Relaxed structures: amorphous SiO2/HfO2 with an oxide layer of 75% Th and 25% Ta

Each slab has the added oxide between SiO2 below and HfO2 above. Learned potentials melted, quenched and relaxed it. DFT then relaxed only its middle, for up to 12 steps.

A slab (Hf24O113Si24Ta2Th6), relaxed in r2SCAN:
169
Lattice="10.5 0 0 0 10.5 0 0 0 30" pbc="T T F"
O 3.78 10.468 5.293
O 1.109 0.936 5.372
O 9.047 0.356 5.583
O 6.567 9.819 5.552
O 8.426 7.992 5.71
Si 2.573 0.771 6.053
Si 8.095 9.594 6.084
Si 10.237 1.318 6.207
O 10.096 2.97 6.217
O 6.473 6.124 6.209
Si 5.128 10.182 6.218
O 3.135 2.263 6.391
O 8.878 5.301 6.456
Si 7.968 6.648 6.566
O 5.051 3.951 6.737
O 5.435 1.147 6.899
O 4.681 8.892 7.103
Si 4.541 2.48 7.188
Si 9.962 4.317 7.18
Si 5.628 5.337 7.36
O 0.673 5.413 7.459
O 2.347 10.496 7.489
O 8.275 9.634 7.697
O 10.433 0.871 7.762
O 2.32 7.533 7.878
O 4.578 6.407 7.968
O 7.896 7.128 8.135
Si 3.906 7.888 8.116
O 10.276 7.886 8.341
Si 0.96 6.769 8.353
Si 1.273 0.52 8.593
O 9.624 3.639 8.626
O 6.603 4.826 8.558
Si 8.754 8.41 8.649
O 4.354 2.448 8.794
O 1.842 1.907 9.267
O 4.309 8.255 9.636
O 1.027 9.867 9.651
Si 3.313 1.913 9.997
O 1.315 6.559 9.981
Si 6.597 5.07 10.142
Si 9.294 3.839 10.216
O 8.778 8.637 10.219
O 7.693 3.896 10.448
O 6.544 6.716 10.366
O 3.24 0.363 10.641
Si 5.579 8.027 10.622
O 6.408 9.426 10.59
O 8.591 0.571 10.999
O 10.021 2.646 11.033
O 9.677 5.215 10.976
Si 1.831 10.107 11.039
O 5.444 4.636 11.212
Si 7.912 9.616 11.18
O 3.463 2.774 11.36
Si 1.55 7.081 11.507
O 2.041 8.658 11.683
Si 9.798 1.277 11.845
O 0.73 0.426 11.926
O 4.991 7.881 12.107
O 2.835 6.325 12.196
O 0.253 6.993 12.494
O 8.035 9.162 12.702
Si 5.887 4.511 12.772
Ta 9.312 5.516 12.898
Si 3.657 2.65 12.989
O 7.459 4.763 12.973
Si 4.102 6.907 13.018
O 9.408 1.324 13.392
O 5.247 3.121 13.368
O 3.434 1.202 13.627
O 5.082 5.694 13.602
O 2.742 3.811 13.681
O 10.107 4.174 13.763
Th 9.686 8.885 14.132
O 8.858 6.817 14.154
O 3.864 7.697 14.389
O 1.272 9.18 15.008
Th 3.471 9.933 15.135
Si 2.299 4.127 15.228
Th 9.741 2.431 15.362
O 1.511 5.574 15.45
O 1.381 2.927 15.738
O 9.697 0.096 15.92
O 5.144 0.534 15.994
O 7.699 2.76 16.111
O 3.678 4.293 16.121
Th 5.086 6.452 16.207
Th 5.519 2.584 16.4
O 9.729 7.865 16.418
O 6.96 7.6 16.531
O 9.644 4.662 16.593
Ta 0.282 6.191 16.798
O 2.268 0.359 16.878
O 3.993 8.166 16.921
Hf 0.619 9.568 16.952
O 6.173 4.708 17.157
O 1.499 7.685 17.37
Hf 8.079 7.949 18.057
Th 8.088 4.303 18.318
O 1.222 5.402 18.328
O 6.732 2.179 18.487
O 9.448 6.391 18.498
O 9.541 9.634 18.543
O 9.392 2.321 18.634
O 4.147 2.589 18.573
O 1.614 2.606 18.666
O 3.962 6.033 18.67
Hf 3.043 8.011 18.717
O 1.626 9.622 18.83
O 4.112 9.789 18.823
Hf 2.73 0.888 18.931
O 6.99 9.48 18.933
Hf 2.769 4.238 19.011
Hf 8.117 0.74 19.134
O 6.882 6.703 19.142
Hf 0.247 2.594 20.197
Hf 5.512 2.552 20.178
O 6.591 4.261 20.156
Hf 5.406 5.952 20.189
Hf 0.189 6.062 20.196
O 1.522 7.608 20.224
Hf 5.448 9.748 20.249
Hf 0.242 9.429 20.286
O 1.369 0.855 20.467
O 1.474 4.336 20.548
O 9.416 4.334 20.534
O 6.701 0.884 20.604
O 4.114 4.261 20.643
O 4.473 7.857 20.571
O 9.374 0.728 20.701
O 4.134 0.911 20.671
O 9.47 7.827 20.716
O 0.066 2.567 22.333
O 5.319 2.568 22.339
O 0.069 6.064 22.331
O 5.318 6.069 22.34
O 0.068 9.565 22.333
O 5.321 9.565 22.337
O 2.793 2.57 22.535
O 8.039 2.569 22.527
O 2.791 6.071 22.534
O 8.041 6.071 22.526
O 2.791 9.572 22.535
O 8.043 9.569 22.527
Hf 3.907 0.82 22.826
Hf 9.156 0.82 22.815
Hf 3.907 4.322 22.824
Hf 9.155 4.319 22.813
Hf 3.905 7.822 22.825
Hf 9.157 7.82 22.814
Hf 1.32 2.569 23.919
Hf 6.573 2.567 23.921
Hf 1.319 6.067 23.919
Hf 6.574 6.07 23.921
Hf 1.318 9.568 23.921
Hf 6.575 9.566 23.921
O 0.027 0.819 24.288
O 5.281 0.818 24.296
O 7.722 0.818 24.342
O 0.026 4.32 24.287
O 2.467 4.32 24.347
O 5.279 4.322 24.296
O 7.72 4.32 24.339
O 0.025 7.819 24.288
O 2.465 7.82 24.348
O 5.279 7.824 24.295
O 7.722 7.818 24.344
O 2.466 0.82 24.35

A slab (Hf24O113Si24Ta2Th6), relaxed in r2SCAN:
169
Lattice="10.5 0 0 0 10.5 0 0 0 30" pbc="T T F"
O 0.8 4.905 5.329
O 2.121 7.28 5.313
O 3.674 9.359 5.618
O 4.831 1.484 5.722
O 0.813 2.128 5.674
O 10.127 7.461 5.684
O 3.021 3.514 5.79
Si 0.868 6.426 5.896
O 6.137 9.443 5.953
Si 1.425 3.586 6.077
O 0.05 10.174 6.087
Si 4.831 10.38 6.196
Si 3.241 7.932 6.284
Si 4.372 2.923 6.478
O 5.405 4.219 6.463
O 4.287 6.705 6.469
Si 9.913 8.779 6.637
O 6.742 6.724 6.705
Si 0.687 0.964 6.824
Si 6.857 8.357 6.949
O 8.355 8.876 6.867
Si 5.452 5.758 7.076
O 1.055 6.288 7.515
O 2.126 0.716 7.567
O 1.073 3.748 7.652
O 2.691 8.242 7.802
O 4.603 10.493 7.789
O 10.264 1.556 8.048
O 4.023 2.496 8.021
O 0.096 8.623 8.1
Si 3.498 0.993 8.419
Si 1.317 7.613 8.405
O 6.269 8.581 8.435
O 5.309 5.519 8.682
Si 0.381 2.865 8.807
O 9.726 3.638 9.65
O 1.504 2.367 9.87
O 1.576 7.357 9.931
O 3.799 1.022 9.973
Si 6.14 8.407 10.062
Si 4.787 5.724 10.195
O 4.969 7.312 10.433
Th 5.539 2.417 10.461
O 3.301 5.16 10.547
O 7.554 7.902 10.644
O 7.679 2.558 10.932
O 5.72 9.74 10.932
Si 9.153 3.173 11.139
O 5.746 4.78 11.1
Si 1.027 7.43 11.442
O 9.966 7.69 11.354
Si 1.312 2.15 11.492
O 10.207 2.08 11.7
Si 2.561 4.97 12.045
Si 8.507 7.912 11.975
O 1.849 0.773 12.077
O 1.298 5.979 12.078
O 2.027 3.443 12.168
O 9.275 4.386 12.2
O 1.803 8.605 12.189
O 4.819 2.199 12.346
Si 5.375 9.55 12.565
O 8.142 6.552 12.84
Si 2.244 9.969 12.923
O 5.766 8.082 13.032
O 8.443 9.141 12.961
O 3.861 9.961 12.956
O 3.577 5.404 13.206
O 6.191 0.2 13.405
Th 5.789 5.805 13.388
Si 8.915 5.24 13.526
Ta 5.1 1.768 14.223
O 7.652 4.592 14.289
O 1.597 9.995 14.389
O 5.424 3.557 14.516
O 10.011 5.663 14.601
O 9.577 0.783 14.822
O 3.435 1.562 15.001
Th 7.816 9.803 15.029
O 5.587 6.488 15.422
O 6.31 1.396 15.688
O 0.696 7.957 15.826
Si 1.62 9.275 15.853
O 8.392 7.888 16.186
O 6.091 9.074 16.24
O 1.251 2.314 16.313
O 3.319 3.842 16.304
O 3.124 8.896 16.257
Ta 10.053 1.469 16.419
Si 2.861 2.318 16.392
O 9.043 3.005 16.436
Th 6.919 3.645 16.416
Hf 9.954 6.511 16.427
Th 3.386 6.046 16.539
O 0.944 10.291 16.983
Hf 6.566 7.158 17.125
O 8.132 5.555 17.177
O 1.177 5.653 17.157
O 8.717 0.415 17.382
O 5.385 5.048 17.371
O 3.466 1.378 17.567
Th 4.706 9.937 17.751
O 4.646 7.471 17.879
O 3.13 5.22 18.802
O 9.959 6.549 18.842
O 6.836 8.786 18.777
O 6.917 3.679 18.885
O 10.014 3.948 18.963
O 2.972 9.259 19.058
O 9.959 9.266 19.123
Hf 1.208 10.201 19.077
Hf 1.167 5.229 19.212
O 6.667 6.312 19.165
Hf 8.091 10.35 19.231
O 6.281 0.901 19.3
Hf 5.019 5.061 19.401
Hf 8.411 5.223 19.35
O 0.798 1.501 19.501
O 8.566 1.414 20.423
O 1.454 6.84 20.395
Hf 6.74 2.483 20.503
Hf 10.187 2.735 20.565
Hf 6.561 7.801 20.608
Hf 10.062 7.838 20.559
Hf 3.211 7.981 20.63
O 4.714 6.607 20.689
O 5.126 3.733 20.873
O 1.175 4.08 20.949
O 8.421 6.641 20.858
O 8.353 3.907 21.007
O 4.93 9.112 21.004
O 8.238 9.177 21.003
O 1.312 9.277 21.002
O 3.12 2.745 22.66
O 6.617 2.747 22.662
O 10.119 2.741 22.664
O 3.119 7.993 22.675
O 6.618 7.994 22.676
O 10.118 7.99 22.674
O 3.12 0.019 22.863
O 6.622 0.019 22.865
O 10.12 0.014 22.868
O 3.119 5.271 22.86
O 6.625 5.271 22.865
O 10.122 5.269 22.861
Hf 1.37 4.157 23.145
Hf 4.871 4.159 23.145
Hf 8.372 4.157 23.149
Hf 1.371 9.405 23.159
Hf 4.87 9.406 23.159
Hf 8.369 9.405 23.161
Hf 3.121 1.496 24.245
Hf 6.621 1.495 24.246
Hf 10.121 1.49 24.247
Hf 3.121 6.738 24.255
Hf 6.622 6.74 24.256
Hf 10.122 6.737 24.255
O 1.373 2.785 24.616
O 4.867 2.787 24.616
O 8.366 2.784 24.618
O 1.371 8.032 24.631
O 4.869 8.033 24.631
O 8.366 8.031 24.632
O 1.371 0.347 24.677
O 4.871 0.348 24.676
O 8.371 0.346 24.681
O 1.37 5.591 24.676
O 4.87 5.592 24.675
O 8.376 5.591 24.679

A slab (Hf24O113Si24Ta2Th6), relaxed in r2SCAN:
169
Lattice="10.5 0 0 0 10.5 0 0 0 30" pbc="T T F"
O 8.537 1.519 5.425
O 7.318 6.586 5.527
O 7.627 9.33 5.461
O 8.149 4.062 5.699
O 9.685 7.836 5.657
O 0.241 3.421 5.767
O 1.026 5.926 5.931
Si 9.214 2.897 6.084
O 5.529 4.662 6.072
Si 8.112 7.9 6.091
Si 7.677 0.293 6.155
O 2.837 4.144 6.319
Si 7.079 5.138 6.261
Si 0.442 7.311 6.509
O 6.146 0.677 6.589
Si 1.261 4.443 6.569
O 1.574 8.473 6.775
Si 4.309 4.074 6.997
O 4.557 2.524 7.309
O 8.451 0.153 7.573
O 9.367 2.627 7.682
O 7.882 7.853 7.712
Si 5.653 1.527 7.908
O 7.405 5.312 7.853
O 10.353 6.924 7.96
O 3.285 7.091 8.073
O 0.984 4.418 8.188
Si 2.449 8.462 8.159
Si 8.473 1.536 8.442
O 4.376 4.827 8.432
O 7.002 2.208 8.511
O 3.362 9.729 8.507
Si 7.291 6.694 8.701
O 5.745 7.101 8.849
Si 4.351 6.326 9.008
O 5.305 0.606 9.129
O 1.453 8.382 9.439
Si 0.102 7.493 9.467
Si 3.933 0.117 9.754
O 8.944 0.805 9.832
Si 0.741 4.558 9.775
O 9.464 8.549 9.949
O 3.085 1.458 10.125
O 7.939 6.432 10.141
O 0.41 6.096 10.264
O 10.04 3.643 10.37
O 2.064 3.938 10.443
O 3.888 6.182 10.56
Si 8.773 9.866 10.607
Si 3.052 2.822 11.03
O 7.194 9.571 10.957
O 4.456 9.831 11.069
O 4.446 3.633 11.23
Si 4.503 5.21 11.744
Si 7.579 5.97 11.655
Si 9.494 3.578 11.899
O 6.015 5.761 11.86
Si 5.894 9.947 11.885
O 8.203 4.532 11.975
O 9.606 10.051 11.996
O 8.947 2.078 12.205
O 6.123 0.977 12.462
O 2.489 2.329 12.462
O 8.177 7.092 12.657
Si 9.5 0.787 13.002
O 0.007 3.898 13.095
O 3.837 5.276 13.199
O 5.627 9.022 13.182
O 0.434 1.05 13.736
Si 1.939 1.721 13.815
Ta 6.559 1.844 14.13
O 8.406 0.573 14.164
Si 8.501 7.175 14.239
O 5.093 2.919 14.331
O 2.888 0.559 14.407
O 9.536 6.012 14.696
O 7.823 3.078 14.79
O 9.252 8.507 14.773
O 1.756 2.837 15.016
Th 4.416 9.391 14.999
O 7.066 7.085 15.06
Th 9.907 3.749 15.254
Th 3.69 4.435 15.263
O 6.155 0.533 15.43
O 2.442 6.166 15.392
O 2.335 9.024 15.944
Th 0.733 7.302 16.038
Th 8.362 10.145 16.3
Th 1.651 0.536 16.753
O 9.911 1.626 16.802
O 0.219 5.137 16.849
O 5.218 8.479 16.828
O 3.598 1.709 16.88
O 5.183 5.494 16.856
Ta 6.765 6.727 16.924
O 10.358 9.281 17.012
O 8.089 5.542 17.297
O 7.989 8.216 17.562
O 0.633 7.173 18.52
O 3.119 10.265 18.505
O 8.515 0.13 18.608
O 3.282 3.757 18.575
O 5.691 0.114 18.686
Hf 4.396 1.81 18.664
O 0.623 3.357 18.73
O 5.771 3.39 18.712
Hf 9.938 5.19 18.694
O 3.396 6.991 18.666
O 5.956 6.993 18.793
O 0.58 0.175 18.898
Hf 4.517 8.767 18.857
Hf 4.562 5.255 18.975
Hf 9.722 8.711 19.023
Hf 9.759 1.834 19.122
O 8.643 3.708 19.157
O 8.896 6.681 19.643
Hf 7.068 0.085 20.193
O 3.036 1.748 20.193
Hf 1.964 3.566 20.212
Hf 1.974 7.018 20.198
Hf 7.003 3.348 20.276
Hf 1.974 10.472 20.311
Hf 7.17 7.207 20.37
O 8.266 1.705 20.532
O 3.165 5.31 20.549
O 3.09 8.742 20.483
O 8.266 8.937 20.47
O 0.583 5.276 20.553
O 6.047 5.253 20.642
O 5.743 8.802 20.629
O 5.743 1.753 20.732
O 0.528 8.737 20.677
O 0.531 1.821 20.784
O 1.69 0.027 22.39
O 6.936 0.036 22.367
O 1.691 3.521 22.389
O 6.938 3.525 22.368
O 1.689 7.025 22.392
O 6.936 7.029 22.371
O 4.407 0.029 22.57
O 9.663 0.025 22.574
O 4.409 3.528 22.572
O 9.663 3.522 22.576
O 4.407 7.029 22.568
O 9.664 7.026 22.579
Hf 5.524 8.78 22.849
Hf 0.281 1.774 22.871
Hf 5.526 1.779 22.851
Hf 0.278 5.274 22.873
Hf 5.525 5.279 22.852
Hf 0.279 8.777 22.873
Hf 2.945 0.026 23.972
Hf 8.187 0.027 23.956
Hf 2.945 3.525 23.971
Hf 8.186 3.523 23.957
Hf 2.946 7.026 23.971
Hf 8.186 7.027 23.958
O 1.65 1.778 24.348
O 6.894 1.783 24.327
O 1.648 5.276 24.348
O 6.893 5.28 24.325
O 1.65 8.778 24.348
O 6.894 8.786 24.321
O 4.094 1.775 24.388
O 9.336 1.773 24.39
O 4.093 5.278 24.386
O 9.332 5.273 24.389
O 4.094 8.776 24.387
O 9.334 8.777 24.391

A slab (Hf24O113Si24Ta2Th6), relaxed in r2SCAN:
169
Lattice="10.5 0 0 0 10.5 0 0 0 30" pbc="T T F"
O 0.289 7.352 5.432
O 8.168 8.371 5.431
O 7.539 0.433 5.591
O 8.546 5.795 5.64
O 2.95 8.216 5.637
O 5.524 9.154 5.562
O 7.878 3.098 5.966
Si 9.219 7.242 5.965
Si 7.068 9.426 6.033
O 3.415 0.221 6.293
O 10.325 4.081 6.338
Si 4.06 9.236 6.292
O 9.895 1.526 6.36
Si 1.636 7.568 6.359
Si 8.265 1.59 6.468
O 1.94 2.366 6.486
Si 8.732 4.411 6.459
Si 0.412 2.685 6.902
O 2.099 6.208 7.132
Si 2.875 1.327 7.337
O 1.203 8.597 7.549
O 9.375 7.399 7.583
O 7.112 9.356 7.665
O 4.313 8.902 7.843
O 7.849 1.303 8.047
O 4.19 2.051 7.983
O 8.316 4.594 8.003
Si 10.303 8.498 8.346
O 9.588 9.929 8.296
O 1.874 0.763 8.527
O 0.317 2.795 8.531
O 5.764 4.244 8.532
O 6.445 6.757 8.485
O 3.12 4.274 8.557
Si 2.657 5.803 8.606
Si 8.041 10.284 8.632
Si 7.021 5.218 8.815
Si 5.117 7.73 8.798
Si 4.426 3.384 8.885
O 3.954 6.67 9.062
Si 0.888 1.713 9.595
O 1.584 6.127 9.743
O 10.378 8.062 9.88
O 5.357 8.639 10.115
O 7.605 9.984 10.118
O 7.525 5.054 10.326
O 10.077 1.167 10.402
O 4.611 2.97 10.456
O 2.02 1.92 10.713
Si 1.146 7.404 10.662
O 2.193 8.626 10.83
Th 3.33 0.063 10.893
Si 6.441 9.42 11.103
O 5.497 0.15 11.616
O 9.163 3.241 11.736
Si 7.976 4.368 11.724
Si 9.484 1.616 11.889
Si 4.953 3.531 11.984
O 0.572 6.682 11.982
O 6.598 3.601 12.217
O 4.299 4.993 12.178
O 6.95 8.518 12.284
O 8.129 0.898 12.356
O 8.511 5.681 12.533
O 2.883 0.12 12.988
O 0.108 1.091 12.986
Si 9.855 6.5 13.016
O 3.81 7.527 12.99
O 4.459 2.422 13.05
O 9.376 8.014 13.419
Si 4.191 6.019 13.469
Th 6.468 1.163 13.864
Hf 10.218 9.798 14.073
O 10.414 5.578 14.227
O 5.622 6.107 14.22
Hf 3.411 9.036 14.195
Th 7.004 7.816 14.448
O 5.381 9.603 14.44
O 3.045 5.504 14.493
O 1.391 8.846 14.496
Th 2.278 1.917 14.609
O 7.742 2.839 14.802
O 8.265 10.369 14.941
O 0.359 0.603 15.605
O 8.402 6.517 15.574
O 3.268 0.352 15.657
Si 9.806 5.789 15.732
O 3.947 3.174 15.753
O 9.805 8.847 16.048
O 3.521 8.308 16.114
O 5.936 0.992 16.216
O 1.395 3.321 16.206
Si 8.215 3.253 16.264
O 9.45 4.34 16.466
O 0.595 6.357 16.541
Th 2.789 5.139 16.636
Ta 9.196 0.041 16.695
O 6.164 8.386 16.716
O 9.047 2.001 16.995
Th 1.387 8.536 17.007
Hf 4.663 9.964 16.977
Hf 5.255 2.703 17.114
O 6.996 3.672 17.211
Hf 0.336 3.09 17.948
O 8.091 9.741 18.066
O 4.443 4.323 18.159
O 2.803 9.815 18.24
O 0.034 10.335 18.229
O 4.526 1.297 18.323
O 8.159 6.7 18.324
O 2.456 6.965 18.417
Ta 6.739 7.974 18.478
O 1.368 4.642 18.603
O 1.705 2.051 18.828
O 5.587 9.571 18.94
O 5.559 6.672 19.091
O 9.392 2.975 19.451
Hf 1.942 0.388 19.666
O 10.335 7.982 19.707
Hf 5.374 4.851 19.822
Hf 9.208 9.686 19.815
O 6.165 2.815 19.873
Hf 5.451 0.799 20.01
Hf 1.858 6.013 19.983
Hf 8.928 6.585 20.148
O 7.737 8.285 20.274
O 7.493 0.62 20.576
O 0.213 0.132 20.743
O 3.665 0.291 20.727
Hf 8.063 2.796 20.715
O 7.397 4.979 20.66
O 3.602 5.226 20.668
O 0.039 5.462 20.723
O 1.938 1.502 22.335
O 5.434 1.498 22.334
O 8.938 1.496 22.334
O 1.93 6.75 22.33
O 5.437 6.747 22.332
O 8.939 6.747 22.332
O 1.936 4.223 22.525
O 5.437 4.222 22.525
O 8.937 4.218 22.521
O 1.937 9.475 22.526
O 5.437 9.472 22.524
O 8.937 9.471 22.523
Hf 0.188 0.091 22.817
Hf 3.688 0.092 22.818
Hf 7.188 0.089 22.816
Hf 0.186 5.341 22.814
Hf 3.686 5.339 22.813
Hf 7.188 5.338 22.814
Hf 1.936 2.756 23.918
Hf 5.436 2.754 23.917
Hf 8.937 2.754 23.916
Hf 1.935 8.004 23.914
Hf 5.436 8.004 23.913
Hf 8.937 8.003 23.915
O 0.187 1.464 24.289
O 3.687 1.464 24.29
O 7.186 1.463 24.286
O 0.184 3.905 24.343
O 3.686 3.906 24.343
O 7.188 3.905 24.344
O 0.186 6.712 24.288
O 3.683 6.714 24.281
O 7.188 6.713 24.284
O 0.185 9.155 24.344
O 3.687 9.154 24.343
O 7.186 9.154 24.343

A slab (Hf24O113Si24Ta2Th6), relaxed in r2SCAN:
169
Lattice="10.5 0 0 0 10.5 0 0 0 30" pbc="T T F"
O 8.62 4.161 5.293
O 5.714 4.137 5.485
O 0.747 5.16 5.45
O 2.702 7.331 5.578
O 5.277 7.773 5.764
O 3.892 2.138 5.912
O 7.341 6.293 5.902
Si 7.195 4.681 5.963
Si 10.064 4.243 6.112
O 3.81 9.864 6.09
O 3.202 4.806 6.201
Si 2.022 5.938 6.167
Si 4.367 3.67 6.335
Si 3.845 8.242 6.332
O 0.061 2.708 6.461
Si 6.628 7.547 6.618
O 7.486 8.92 6.55
O 9.301 0.423 6.731
Si 3.911 0.792 6.87
Si 8.727 9.537 7.382
O 7.202 4.192 7.501
O 1.394 6.51 7.55
O 9.757 8.275 7.464
Si 9.943 1.676 7.585
O 9.688 4.899 7.563
O 2.667 0.768 7.881
O 5.21 1.019 7.866
O 4.679 3.568 7.925
O 3.847 7.892 7.936
O 6.277 7.185 8.185
Si 0.535 7.675 8.27
Si 8.517 4.153 8.42
O 8.979 2.593 8.537
O 1.433 8.998 8.514
O 0.371 0.977 8.717
O 8.257 10.079 8.832
Si 1.675 0.043 8.918
Si 5.148 2.332 8.853
Si 4.896 7.31 9.043
O 0 7.039 9.646
O 6.511 2.7 9.652
O 8.254 5.001 9.724
O 4.059 2.064 10.011
O 4.461 6.121 10.061
O 5.048 8.559 10.063
O 2.265 0.035 10.378
Si 8.339 10.234 10.481
O 2.03 5.687 10.652
O 8.199 1.27 11.012
Si 0.612 6.364 10.98
Si 7.116 2.461 11.149
O 9.749 9.662 11.115
Si 8.526 5.13 11.31
Si 3.505 5.627 11.346
O 7.073 9.544 11.266
Si 4.242 2.55 11.539
O 10.147 5.18 11.524
Si 5.511 9.03 11.513
O 4.052 4.11 11.631
Si 2.83 0.138 11.85
O 7.843 3.726 11.846
O 7.991 6.505 11.888
O 5.755 2.058 12.017
O 0.742 7.625 12.028
O 4.322 10.074 11.966
O 3.054 1.709 12.322
Si 0.186 9.113 12.374
O 1.515 10.109 12.694
O 3.35 6.252 12.809
O 5.652 8.116 12.798
O 1.495 3.75 13.621
Th 7.672 7.855 13.643
O 9.824 9.089 13.717
O 5.809 3.27 14.397
O 6.873 5.904 14.364
Th 1.396 1.811 14.482
O 7.493 10.076 14.556
O 3.49 0.489 14.738
Th 2.281 5.411 14.757
Th 5.862 1.056 14.929
O 9.824 1.831 15.464
Ta 6.212 4.677 15.492
O 0.267 5.941 15.586
O 1.244 10.124 15.8
O 4.395 5.196 15.892
O 2.366 3.106 16.004
O 8.341 7.827 15.978
Th 9.294 10.072 16.087
O 7.744 3.978 16.347
Ta 3.152 9.892 16.294
O 3.354 8.026 16.474
O 5.154 10.141 16.465
O 7.537 1.092 16.859
O 5.141 2.163 16.907
Hf 8.948 2.668 17.223
O 2.221 5.73 17.237
O 6.191 6.636 17.196
Si 7.634 7.375 17.38
Hf 0.259 5.842 17.534
Hf 3.388 2.741 17.646
Hf 4.067 6.427 17.646
O 2.827 0.634 17.709
O 9.991 0.871 17.893
O 10.451 3.944 18.023
O 8.632 6.252 18.11
O 7.77 8.786 18.235
Hf 5.92 0.7 18.299
O 4.231 4.438 18.532
O 0.664 8.62 18.751
O 4.827 9.66 18.871
O 7.954 3.426 18.989
O 2.041 2.561 19.227
Th 1.006 0.367 19.401
O 4.806 1.99 19.491
O 3.759 7.011 19.497
O 0.814 5.906 19.64
O 7.484 0.726 19.701
Hf 7.916 5.596 19.998
O 6.671 7.123 20.112
Hf 0.82 3.886 20.165
Hf 7.859 8.835 20.319
O 10.173 2.033 20.379
Hf 4.472 3.692 20.375
Hf 4.393 8.601 20.407
Hf 0.566 7.736 20.482
Hf 8.255 2.343 20.575
O 9.17 7.142 20.566
O 2.535 9.441 20.84
O 6.29 4.396 20.887
O 9.407 4.421 20.948
O 9.783 9.606 20.877
O 2.648 4.386 20.983
O 6.14 9.531 21.069
O 0.893 3.128 22.564
O 4.391 3.133 22.562
O 7.9 3.128 22.564
O 0.896 8.377 22.572
O 4.395 8.382 22.57
O 7.904 8.376 22.573
O 0.892 0.405 22.767
O 4.393 0.407 22.761
O 7.896 0.403 22.766
O 0.894 5.656 22.765
O 4.396 5.66 22.757
O 7.896 5.656 22.762
Hf 2.645 4.545 23.046
Hf 6.145 4.546 23.045
Hf 9.645 4.543 23.05
Hf 2.642 9.793 23.054
Hf 6.143 9.794 23.054
Hf 9.645 9.791 23.058
Hf 4.392 1.883 24.146
Hf 0.892 1.882 24.152
Hf 7.894 1.88 24.15
Hf 0.896 7.128 24.156
Hf 4.397 7.129 24.152
Hf 7.898 7.127 24.155
O 2.642 3.178 24.52
O 6.141 3.177 24.516
O 9.643 3.176 24.526
O 2.644 8.425 24.528
O 6.147 8.425 24.526
O 9.648 8.424 24.535
O 2.643 0.737 24.576
O 6.141 0.737 24.574
O 9.642 0.735 24.58
O 2.649 5.983 24.573
O 6.146 5.983 24.573
O 9.645 5.981 24.578
